Relaxed structures: Fe(110) on SrO-ended SrTiO3(001) (cubic perovskite structure)

The metal film is strained to fit the substrate, and the learned potential PET-MAD placed it. DFT then relaxed the substrate's upper half and the film's two nearest planes, with the rest of the film rigid.

The substrate's slab alone (27 O, 9 Sr and 9 Ti atoms), relaxed in r2SCAN+rVV10:
45
Lattice="3.8971 3.8971 0 -7.7941 3.8971 0 0 0 28.7202" pbc="T T F"
O -0.046 1.911 5.501
O -5.888 3.857 5.5
O -1.991 3.857 5.5
O 1.906 3.857 5.5
O -3.943 5.808 5.501
O -0.046 5.808 5.501
Ti -1.901 1.997 5.595
Ti 1.996 1.997 5.595
Ti -1.901 5.894 5.595
Sr 0.014 0.015 7.338
Sr -3.884 3.912 7.338
Sr 0.014 3.912 7.338
O -1.96 1.939 7.431
O 1.937 1.939 7.431
O -1.96 5.836 7.431
O -3.897 1.949 9.405
Ti -1.949 1.949 9.405
O 0 1.949 9.405
Ti 1.949 1.949 9.405
O -5.846 3.897 9.405
O -1.949 3.897 9.405
O 1.948 3.897 9.405
O -3.897 5.846 9.405
Ti -1.949 5.846 9.405
O -1.95 1.948 11.322
O 1.948 1.948 11.322
Sr -3.898 3.896 11.27
Sr -0.001 3.896 11.27
Sr 3.896 3.896 11.27
O -1.95 5.845 11.322
Ti -1.949 1.948 13.334
O -0.001 1.948 13.283
Ti 1.948 1.948 13.334
O -5.846 3.897 13.283
O -1.949 3.897 13.283
O 1.948 3.897 13.283
O -3.898 5.845 13.283
Ti -1.949 5.845 13.334
O -0.001 5.845 13.283
Sr -3.898 3.896 15.027
Sr -0.001 3.896 15.027
Sr 3.896 3.896 15.027
O -1.949 1.948 15.231
O 1.948 1.949 15.231
O -1.949 5.846 15.231

The strained film alone (32 Fe atoms), relaxed in r2SCAN+rVV10:
32
Lattice="3.8971 3.8971 0 -7.7941 3.8971 0 0 0 28.7202" pbc="T T F"
Fe 0.108 1.578 17.499
Fe -2.328 2.065 17.499
Fe -4.764 2.552 17.5
Fe 2.056 3.526 17.499
Fe -0.38 4.013 17.499
Fe -2.815 4.5 17.499
Fe -5.251 4.988 17.5
Fe -3.302 6.936 17.499
Fe -0.87 0.606 19.529
Fe 1.079 2.555 19.529
Fe -1.357 3.042 19.529
Fe -3.793 3.529 19.529
Fe -6.229 4.016 19.529
Fe 0.591 4.991 19.529
Fe -1.844 5.478 19.529
Fe -4.28 5.965 19.529
Fe 0.116 1.569 21.575
Fe -2.32 2.056 21.575
Fe -4.755 2.543 21.575
Fe 2.065 3.518 21.575
Fe -0.371 4.005 21.575
Fe -2.807 4.492 21.575
Fe -5.243 4.979 21.575
Fe -3.294 6.927 21.575
Fe -0.858 0.595 23.594
Fe 1.09 2.543 23.594
Fe -1.345 3.03 23.594
Fe -3.781 3.517 23.594
Fe -6.217 4.005 23.594
Fe 0.603 4.979 23.594
Fe -1.833 5.466 23.594
Fe -4.268 5.953 23.594
